Relaxed structures: P-3m1 Pr2O2Se(01-11) on C2/c BiVO4(110)

3 cells of Pr2O2Se(01-11) on 3 of BiVO4(110), with [10-1-1] along [1-1-2]; the film is strained by +4.6% and −2.9% in the plane and −0.7% along its normal. The learned potential PET-MAD placed the film on the substrate, for up to three pairs of terminations. DFT then relaxed up to 6 Å on each side of the interface, with the rest of the substrate held and the rest of the film rigid, and the same atoms of each slab alone.

The interface (24 Bi, 132 O, 36 Pr, 18 Se and 24 V atoms), relaxed in r2SCAN+rVV10:
234
Lattice="-7.6648 6.323 0 -7.6664 -6.323 0 0 0 50.4" pbc="T T F"
O -9.778 -2.325 6.999
O -4.667 -2.325 6.999
O -7.222 3.998 6.999
Bi -6.342 -4.201 7.232
Bi -8.897 2.122 7.232
Bi -3.786 2.122 7.232
O -13.42 -0.037 7.412
O -8.31 -0.037 7.412
O -3.199 -0.037 7.412
O -8.209 -5.301 7.875
O -10.763 1.022 7.875
O -5.652 1.022 7.875
V -8.828 -1.511 8.075
V -3.718 -1.511 8.075
V -6.272 4.812 8.075
O -7.395 -2.547 8.37
O -9.949 3.776 8.37
O -4.839 3.776 8.37
O -5.26 -4.105 9.084
O -7.814 2.218 9.084
O -2.704 2.218 9.084
V -8.96 -5.154 9.374
V -11.514 1.169 9.374
V -6.404 1.169 9.374
O -9.644 -1.286 9.613
O -4.534 -1.286 9.613
O -7.088 5.037 9.613
O -12.183 -0.229 10.141
O -7.072 -0.229 10.141
O -1.962 -0.229 10.141
O -7.771 -4.564 10.409
O -10.325 1.76 10.409
O -5.215 1.76 10.409
Bi -11.449 -2.432 10.469
Bi -6.339 -2.432 10.469
Bi -8.893 3.891 10.469
Bi -14.027 0.146 11.72
Bi -8.916 0.146 11.72
Bi -3.806 0.146 11.72
O -10.191 -4.097 11.834
O -5.08 -4.097 11.834
O -7.635 2.226 11.834
O -8.228 -2.155 12.063
O -3.117 -2.155 12.063
O -5.672 4.168 12.063
O -10.783 -1.178 12.495
O -5.672 -1.178 12.495
O -8.227 5.145 12.495
V -8.941 -3.512 12.852
V -11.495 2.811 12.852
V -6.385 2.811 12.852
O -7.664 -4.643 13.143
O -10.218 1.681 13.143
O -5.108 1.681 13.143
O -12.773 0.281 13.739
O -7.663 0.281 13.739
O -2.552 0.281 13.739
V -11.496 -0.85 14.03
V -6.385 -0.85 14.03
V -1.275 -0.85 14.03
O -9.654 -3.183 14.387
O -4.543 -3.183 14.387
O -7.098 3.14 14.387
O -12.209 -2.207 14.819
O -7.099 -2.207 14.819
O -9.653 4.116 14.819
O -10.219 -0.305 15.062
O -5.108 -0.305 15.062
O -7.663 6.018 15.062
Bi -6.386 -4.543 15.194
Bi -8.941 1.78 15.194
Bi -3.83 1.78 15.194
Bi -8.941 -1.89 16.368
Bi -3.831 -1.89 16.368
Bi -6.385 4.433 16.368
O -12.774 0.195 16.499
O -7.663 0.195 16.499
O -2.553 0.195 16.499
O -8.229 -4.226 16.743
O -10.784 2.097 16.743
O -5.673 2.097 16.743
O -10.784 -3.249 17.175
O -5.674 -3.249 17.175
O -8.228 3.074 17.175
V -11.497 0.74 17.532
V -6.386 0.74 17.532
V -1.276 0.74 17.532
O -10.22 -0.391 17.823
O -5.109 -0.391 17.823
O -7.664 5.932 17.823
O -12.775 -1.79 18.419
O -7.664 -1.79 18.419
O -2.554 -1.79 18.419
V -11.498 -2.921 18.71
V -6.387 -2.921 18.71
V -8.941 3.402 18.71
O -12.21 1.069 19.067
O -7.099 1.069 19.067
O -1.989 1.069 19.067
O -7.033 -4.28 19.54
O -4.519 2.043 19.478
O -9.629 2.065 19.53
O -5.126 -2.311 19.719
O -7.664 4.005 19.676
O -10.257 -2.363 19.753
Bi -14.088 -0.344 19.776
Bi -3.873 -0.34 19.785
Bi -9.012 -0.298 19.876
Bi -6.377 2.208 21.059
Bi -11.589 2.36 21.148
Bi -8.907 -3.994 21.228
O -7.615 -1.919 21.217
O -2.68 -1.812 21.163
O -10.849 0.149 21.346
O -12.77 -1.827 21.377
O -0.491 0.029 21.387
O -5.605 0.065 21.41
O -8.172 1.038 21.83
V -8.963 4.975 22.077
V -6.369 -1.292 22.219
O -7.878 3.69 22.237
V -11.475 -1.198 22.273
O -10.105 -2.293 22.445
O -2.956 1.281 22.411
O -13.138 1.202 22.536
O -5.053 -2.372 22.562
O -10.365 2.501 23.15
V -8.97 1.402 23.345
O -5.437 2.236 23.266
O -7.809 -3.916 23.358
O -1.809 -1.066 23.672
O -7.064 -0.971 23.706
V -3.885 1.595 23.807
V -6.367 -4.742 23.928
O -12.094 -1.114 23.857
O -9.685 -0.023 23.877
Bi -6.38 4.117 24.154
Bi -3.578 -2.139 24.388
Bi -9.047 -2.046 24.388
O -7.936 1.96 24.527
O -10.981 -3.475 24.814
O -14.468 0.148 24.753
O -4.075 0.192 24.783
O -5.513 -3.824 25.154
O -6.132 3.692 26.213
O -6.217 -0.512 26.728
Se -9.553 3.733 26.8
Pr -7.177 1.521 26.93
Se -9.355 -4.691 27.032
Se -9.481 -0.554 27.001
Pr -7.027 -2.646 27.191
Pr -7.198 5.875 27.155
Pr -11.639 -2.687 27.257
Pr -4.058 -0.359 27.378
Pr -11.834 1.57 27.419
O -6.349 -4.768 27.999
O -12.652 -0.707 28.007
O -5.044 1.709 28.047
O -4.863 -2.517 28.105
O -7.666 1.624 29.292
O -7.609 -2.524 29.447
O -7.683 5.693 29.436
Pr -8.537 -4.71 30.033
Pr -8.618 -0.491 30.102
Pr -8.663 3.676 30.119
Se -10.876 -2.624 30.211
Se -3.223 -0.462 30.241
Se -10.902 1.571 30.214
Pr -13.176 -0.517 30.348
Pr -5.47 -2.623 30.394
Pr -5.521 1.63 30.378
O -6.501 -0.462 31.128
O -6.524 3.682 31.126
O -6.48 -4.739 31.155
O -9.093 -4.723 32.454
O -9.093 -0.508 32.454
O -9.092 3.708 32.454
Pr -10.124 -2.595 33.205
Pr -2.459 -0.488 33.205
Pr -10.124 1.62 33.205
Se -4.721 -2.612 33.338
Se -12.386 -0.505 33.338
Se -4.72 1.603 33.338
Pr -6.982 -4.733 33.471
Pr -6.982 -0.517 33.471
Pr -6.981 3.698 33.471
O -8.015 -2.603 34.225
O -8.014 1.612 34.225
O -8.014 5.828 34.225
O -10.59 -2.616 35.563
O -2.924 -0.508 35.563
O -10.59 1.6 35.563
Pr -3.956 -2.595 36.314
Pr -11.621 -0.488 36.314
Pr -3.955 1.62 36.314
Se -6.218 -4.72 36.448
Se -6.217 -0.505 36.448
Se -6.217 3.711 36.448
Pr -8.479 -2.625 36.581
Pr -0.813 -0.517 36.581
Pr -8.478 1.59 36.581
O -9.512 -4.711 37.334
O -9.511 -0.495 37.334
O -9.511 3.72 37.334
O -4.422 -2.616 38.673
O -12.087 -0.508 38.673
O -4.421 1.6 38.673
Pr -5.446 -0.503 39.406
Pr -13.111 1.604 39.406
Pr -5.446 3.712 39.406
Se -7.728 -2.615 39.563
Se -7.727 1.6 39.563
Se -7.727 5.816 39.563
Pr -9.985 -0.51 39.751
Pr -2.319 1.598 39.751
Pr -9.985 3.705 39.751
O -11.009 -2.612 40.498
O -3.343 -0.504 40.498
O -11.009 1.603 40.498
O -5.956 -4.72 41.707
O -5.955 -0.504 41.707
O -5.955 3.711 41.707
Pr -6.942 -2.61 42.456
Pr -14.608 -0.502 42.456
Pr -6.942 1.606 42.456
Pr -11.539 -2.614 42.847
Pr -3.874 -0.506 42.847
Pr -11.539 1.602 42.847
Se -9.173 -4.722 42.931
Se -9.173 -0.507 42.931
Se -9.172 3.709 42.931
O -4.888 -2.611 43.343
O -12.553 -0.504 43.343
O -4.887 1.604 43.343

The strained slab of P-3m1 Pr2O2Se(01-11) alone (36 O, 36 Pr and 18 Se atoms), relaxed in r2SCAN+rVV10:
90
Lattice="-7.6648 6.323 0 -7.6664 -6.323 0 0 0 30.24" pbc="T T F"
O -6.01 -4.75 6.728
O -6.009 -0.534 6.728
O -6.009 3.681 6.728
Se -9.379 -4.75 7.157
Pr -7.003 -2.642 7.244
Pr -14.669 -0.534 7.244
Se -9.378 -0.534 7.157
Pr -7.003 1.573 7.244
Se -9.378 3.681 7.157
Pr -11.601 -2.642 7.626
Pr -3.935 -0.534 7.626
Pr -11.6 1.573 7.626
O -4.914 -2.642 8.362
O -12.58 -0.534 8.362
O -4.914 1.573 8.362
O -7.576 -2.643 9.551
O -7.575 1.573 9.551
O -7.575 5.788 9.551
Pr -8.589 -4.749 10.277
Pr -8.588 -0.534 10.277
Pr -8.587 3.682 10.277
Se -10.85 -2.642 10.494
Se -3.184 -0.534 10.494
Se -10.849 1.573 10.494
Pr -5.468 -2.643 10.634
Pr -13.133 -0.535 10.634
Pr -5.467 1.572 10.634
O -6.483 -4.752 11.336
O -6.482 -0.536 11.336
O -6.482 3.679 11.336
O -9.05 -4.75 12.687
O -9.049 -0.535 12.687
O -9.049 3.681 12.687
Pr -10.081 -2.622 13.438
Pr -2.415 -0.514 13.438
Pr -10.08 1.593 13.438
Se -4.677 -2.639 13.571
Se -12.343 -0.531 13.571
Se -4.677 1.576 13.571
Pr -6.939 -4.759 13.704
Pr -6.938 -0.544 13.704
Pr -6.938 3.672 13.704
O -7.971 -2.63 14.458
O -7.971 1.586 14.458
O -7.97 5.801 14.458
O -10.547 -2.642 15.796
O -2.881 -0.535 15.796
O -10.546 1.573 15.796
Pr -3.912 -2.622 16.547
Pr -11.578 -0.514 16.547
Pr -3.912 1.593 16.547
Se -6.174 -4.747 16.68
Se -6.174 -0.531 16.68
Se -6.173 3.684 16.68
Pr -8.435 -2.651 16.813
Pr -0.77 -0.544 16.813
Pr -8.435 1.564 16.813
O -9.469 -4.737 17.567
O -9.468 -0.522 17.567
O -9.467 3.693 17.567
O -4.378 -2.642 18.905
O -12.043 -0.535 18.905
O -4.378 1.573 18.905
Pr -5.403 -0.53 19.638
Pr -13.068 1.578 19.638
Pr -5.402 3.685 19.638
Se -7.684 -2.642 19.796
Se -7.684 1.574 19.796
Se -7.683 5.789 19.796
Pr -9.942 -0.537 19.984
Pr -2.276 1.571 19.984
Pr -9.941 3.679 19.984
O -10.966 -2.639 20.73
O -3.3 -0.531 20.73
O -10.965 1.577 20.73
O -5.912 -4.746 21.939
O -5.912 -0.531 21.939
O -5.911 3.685 21.939
Pr -6.899 -2.636 22.689
Pr -14.564 -0.529 22.689
Pr -6.898 1.579 22.689
Pr -11.496 -2.64 23.08
Pr -3.83 -0.533 23.08
Pr -11.495 1.575 23.08
Se -9.13 -4.749 23.163
Se -9.129 -0.533 23.163
Se -9.129 3.682 23.163
O -4.845 -2.638 23.575
O -12.51 -0.53 23.575
O -4.844 1.577 23.575
